Relaxed point defects in SnIn6CdTe8Se4 (P1)

Each is one defect in a periodic cell, named by the atoms that it adds and removes. Nearby atoms may have rearranged, and its site needn't be the most stable one. Unless it was free, the lattice is the bulk crystal's, which may come from another functional.

One interstitial Ag atom (AgCd3In18Se12Sn3Te24), relaxed in r2SCAN+rVV10 with the lattice free:
61
Lattice="-9.9685 -0.0312 7.1215 -12.3808 0.0467 -7.1165 -17.4094 -12.8676 7.192" pbc="T T T"
Se -13.37 -0.868 -6.102
In -17.297 -3.336 -3.577
Te -14.656 -2.842 -2.815
Te -18.784 -1.025 -2.793
Te -22.465 -7.402 -2.738
Te -11.317 -1.026 -2.726
Se -18.395 -5.425 -2.577
Cd -14.838 -3.135 0
Cd -22.303 -3.033 0.006
In -18.319 -1.221 0.014
In -26.051 -9.589 0.072
Sn -22.024 -7.51 0.101
In -10.791 -1.217 0.093
Cd -7.404 -3.042 0.197
In -3.326 -1.225 0.195
Se -15.892 -0.821 0.644
Te -19.595 -3.607 0.735
Te -12.137 -3.616 0.719
Te -23.325 -9.988 0.79
Te -23.771 -5.43 0.765
Te -16.332 -5.443 0.812
Te -27.442 -11.894 0.895
Se -8.479 -0.85 0.969
Se -19.69 -7.516 1.147
Se -27.132 -7.519 1.165
Ag -16.235 -0.826 3.189
In -19.907 -3.379 3.501
In -12.313 -3.438 3.499
In -31.037 -9.789 3.613
In -23.565 -9.702 3.595
In -15.803 -5.31 3.58
In -8.369 -5.264 3.623
In -23.335 -5.229 3.565
In -27.058 -11.777 3.696
Te -9.696 -2.906 4.298
Te -28.365 -9.339 4.412
Te -20.893 -9.346 4.418
Te -17.517 -7.463 4.403
Te -25.027 -7.411 4.357
Te -17.281 -3.091 4.446
Te -13.66 -1.097 4.448
Se -20.985 -5.479 4.48
Se -13.47 -5.469 4.542
Se -32.117 -11.816 4.687
Se -24.698 -11.72 4.73
In -28.585 -9.638 7.205
In -21.11 -9.648 7.214
Sn -24.51 -7.552 7.227
Sn -17.096 -7.585 7.249
Te -18.384 -10.074 7.911
Te -25.867 -10.02 7.932
Te -18.828 -5.498 7.95
Te -14.659 -3.65 7.876
Te -29.968 -11.944 8.031
Te -22.516 -11.947 8.016
Se -22.163 -7.573 8.313
In -29.487 -11.788 10.816
In -22.083 -11.832 10.825
In -26.078 -9.841 10.756
Te -23.406 -9.384 11.522
Se -27.164 -11.861 11.835
